Relaxed structures: Cu(111) on SiO2(0001) (quartz structure)

The metal film is strained to fit the substrate, and the learned potential PET-MAD placed it. DFT then relaxed the substrate's upper half and the film's two nearest planes, with the rest of the film rigid.

The substrate's slab alone (108 O and 54 Si atoms), relaxed in r2SCAN+rVV10:
162
Lattice="-2.4364 4.2199 0 -21.9275 -12.6599 0 0 0 33.6921" pbc="T T F"
O -22.133 -8.72 5.5
O -17.26 -8.72 5.5
O -14.824 -4.5 5.5
O -9.951 -4.5 5.5
O -7.515 -0.28 5.5
O -2.642 -0.281 5.5
O -20.081 -10.373 5.584
O -17.644 -6.153 5.584
O -12.771 -6.153 5.584
O -10.335 -1.933 5.584
O -5.462 -1.933 5.584
O -3.026 2.287 5.584
O -22.143 -11.983 5.731
O -19.707 -7.763 5.731
O -14.834 -7.763 5.731
O -12.398 -3.543 5.731
O -7.525 -3.543 5.731
O -5.089 0.677 5.731
Si -20.67 -8.987 6.125
Si -15.798 -8.987 6.125
Si -13.361 -4.767 6.125
Si -8.488 -4.767 6.125
Si -6.052 -0.547 6.125
Si -1.179 -0.547 6.125
Si -20.609 -11.783 6.151
Si -18.173 -7.563 6.151
Si -13.3 -7.563 6.151
Si -10.864 -3.343 6.151
Si -5.991 -3.343 6.151
Si -3.554 0.877 6.151
O -20.815 -9.103 7.738
O -15.942 -9.103 7.738
O -13.506 -4.883 7.738
O -8.633 -4.883 7.738
O -6.196 -0.663 7.738
O -1.324 -0.663 7.738
O -22.914 -7.615 7.778
O -18.041 -7.615 7.778
O -15.604 -3.395 7.778
O -10.732 -3.395 7.778
O -8.295 0.825 7.778
O -3.422 0.825 7.778
Si -21.994 -8.571 8.711
Si -17.121 -8.571 8.711
Si -14.684 -4.351 8.711
Si -9.812 -4.351 8.711
Si -7.375 -0.132 8.711
Si -2.503 -0.132 8.711
O -22.957 -9.734 9.27
O -18.084 -9.734 9.27
O -15.648 -5.514 9.27
O -10.775 -5.514 9.27
O -8.338 -1.294 9.27
O -3.466 -1.294 9.27
O -21.288 -7.883 9.984
O -16.415 -7.883 9.984
O -13.979 -3.663 9.984
O -9.106 -3.663 9.984
O -6.67 0.557 9.984
O -1.797 0.557 9.984
Si -20.629 -6.518 10.525
Si -15.756 -6.518 10.525
Si -13.32 -2.298 10.525
Si -8.447 -2.298 10.525
Si -6.011 1.922 10.525
Si -1.138 1.922 10.525
O -21.586 -10.957 11.128
O -19.15 -6.737 11.128
O -14.277 -6.737 11.128
O -11.841 -2.517 11.128
O -6.968 -2.517 11.128
O -4.532 1.703 11.128
O -19.142 -10.173 11.707
O -16.706 -5.953 11.707
O -11.833 -5.953 11.707
O -9.397 -1.733 11.707
O -4.524 -1.733 11.707
O -2.087 2.487 11.707
Si -20.622 -10.399 12.306
Si -18.186 -6.179 12.306
Si -13.313 -6.179 12.306
Si -10.877 -1.959 12.306
Si -6.004 -1.959 12.306
Si -3.567 2.261 12.306
O -21.114 -8.99 12.927
O -16.241 -8.99 12.927
O -13.805 -4.77 12.927
O -8.932 -4.77 12.927
O -6.495 -0.55 12.927
O -1.623 -0.55 12.927
O -20.615 -11.522 13.474
O -18.179 -7.302 13.473
O -13.306 -7.302 13.474
O -10.87 -3.082 13.474
O -5.997 -3.082 13.474
O -3.561 1.137 13.474
Si -22.111 -8.458 14.089
Si -17.239 -8.458 14.089
Si -14.802 -4.238 14.089
Si -9.93 -4.238 14.089
Si -7.493 -0.018 14.089
Si -2.62 -0.018 14.089
O -22.959 -9.72 14.622
O -18.087 -9.72 14.622
O -15.65 -5.5 14.622
O -10.777 -5.5 14.622
O -8.341 -1.28 14.622
O -3.468 -1.28 14.622
O -21.322 -7.852 15.357
O -16.449 -7.852 15.357
O -14.012 -3.632 15.357
O -9.14 -3.632 15.357
O -6.703 0.588 15.357
O -1.831 0.588 15.357
Si -20.781 -6.437 15.905
Si -15.908 -6.437 15.905
Si -13.472 -2.217 15.905
Si -8.599 -2.217 15.905
Si -6.163 2.003 15.905
Si -1.29 2.003 15.905
O -21.931 -10.978 16.838
O -19.495 -6.758 16.838
O -14.622 -6.758 16.838
O -12.186 -2.538 16.838
O -7.313 -2.538 16.838
O -4.877 1.682 16.838
O -19.389 -9.888 16.873
O -16.952 -5.668 16.873
O -12.079 -5.668 16.873
O -9.643 -1.448 16.873
O -4.77 -1.448 16.873
O -2.334 2.772 16.873
Si -21.821 -11.058 18.464
Si -19.368 -9.711 18.486
Si -19.385 -6.838 18.464
Si -14.512 -6.838 18.464
Si -16.931 -5.49 18.487
Si -12.059 -5.491 18.486
Si -12.076 -2.618 18.464
Si -7.203 -2.618 18.464
Si -9.622 -1.271 18.486
Si -4.749 -1.271 18.487
Si -4.767 1.602 18.464
Si -2.313 2.949 18.486
O -23.664 -8.266 18.89
O -18.791 -8.266 18.89
O -16.355 -4.046 18.89
O -11.482 -4.046 18.89
O -9.046 0.174 18.89
O -4.173 0.174 18.89
O -20.865 -9.893 19.025
O -18.428 -5.673 19.025
O -13.555 -5.673 19.025
O -11.119 -1.453 19.025
O -6.246 -1.453 19.025
O -3.81 2.767 19.025
O -20.844 -6.625 19.113
O -15.972 -6.625 19.113
O -13.535 -2.406 19.113
O -8.663 -2.405 19.113
O -6.226 1.815 19.113
O -1.353 1.815 19.113

The strained film alone (88 Cu atoms), relaxed in r2SCAN+rVV10:
88
Lattice="-2.4364 4.2199 0 -21.9275 -12.6599 0 0 0 33.6921" pbc="T T F"
Cu -21.176 -10.37 21.446
Cu -18.518 -10.37 21.446
Cu -22.394 -8.26 21.446
Cu -19.736 -8.26 21.446
Cu -17.078 -8.26 21.446
Cu -14.421 -8.26 21.446
Cu -18.297 -6.15 21.446
Cu -15.639 -6.15 21.446
Cu -12.981 -6.15 21.446
Cu -14.199 -4.04 21.446
Cu -11.541 -4.04 21.446
Cu -8.883 -4.04 21.446
Cu -12.759 -1.93 21.446
Cu -10.101 -1.93 21.446
Cu -7.444 -1.93 21.446
Cu -4.786 -1.93 21.446
Cu -8.662 0.18 21.446
Cu -6.004 0.18 21.446
Cu -3.346 0.18 21.446
Cu -0.688 0.18 21.446
Cu -4.564 2.29 21.446
Cu -1.906 2.29 21.446
Cu -21.3 -11.881 23.466
Cu -22.518 -9.771 23.466
Cu -19.86 -9.771 23.466
Cu -17.202 -9.771 23.466
Cu -21.078 -7.661 23.466
Cu -18.421 -7.661 23.466
Cu -15.763 -7.661 23.466
Cu -16.981 -5.551 23.466
Cu -14.323 -5.551 23.466
Cu -11.665 -5.551 23.466
Cu -15.541 -3.441 23.466
Cu -12.883 -3.441 23.466
Cu -10.225 -3.441 23.466
Cu -7.568 -3.441 23.466
Cu -11.444 -1.331 23.466
Cu -8.786 -1.331 23.466
Cu -6.128 -1.331 23.466
Cu -3.47 -1.331 23.466
Cu -7.346 0.779 23.466
Cu -4.688 0.779 23.466
Cu -2.03 0.778 23.466
Cu -3.248 2.889 23.466
Cu -22.64 -11.277 25.498
Cu -19.982 -11.277 25.498
Cu -23.858 -9.167 25.498
Cu -21.2 -9.167 25.498
Cu -18.542 -9.167 25.498
Cu -15.884 -9.167 25.498
Cu -19.76 -7.057 25.498
Cu -17.102 -7.057 25.498
Cu -14.445 -7.057 25.498
Cu -15.663 -4.947 25.498
Cu -13.005 -4.947 25.498
Cu -10.347 -4.947 25.498
Cu -14.223 -2.838 25.498
Cu -11.565 -2.837 25.498
Cu -8.907 -2.837 25.498
Cu -6.249 -2.837 25.498
Cu -10.126 -0.728 25.498
Cu -7.468 -0.727 25.498
Cu -4.81 -0.728 25.498
Cu -2.152 -0.727 25.498
Cu -6.028 1.382 25.498
Cu -3.37 1.383 25.498
Cu -21.274 -10.574 27.554
Cu -18.616 -10.574 27.554
Cu -22.492 -8.464 27.554
Cu -19.834 -8.464 27.554
Cu -17.176 -8.464 27.554
Cu -18.394 -6.354 27.554
Cu -15.737 -6.354 27.554
Cu -13.079 -6.354 27.554
Cu -16.955 -4.244 27.554
Cu -14.297 -4.244 27.554
Cu -11.639 -4.244 27.554
Cu -8.981 -4.244 27.554
Cu -12.857 -2.134 27.554
Cu -10.199 -2.134 27.554
Cu -7.542 -2.134 27.554
Cu -4.884 -2.134 27.554
Cu -8.76 -0.024 27.554
Cu -6.102 -0.024 27.554
Cu -3.444 -0.024 27.554
Cu -0.786 -0.024 27.554
Cu -4.662 2.086 27.554
Cu -2.004 2.086 27.554
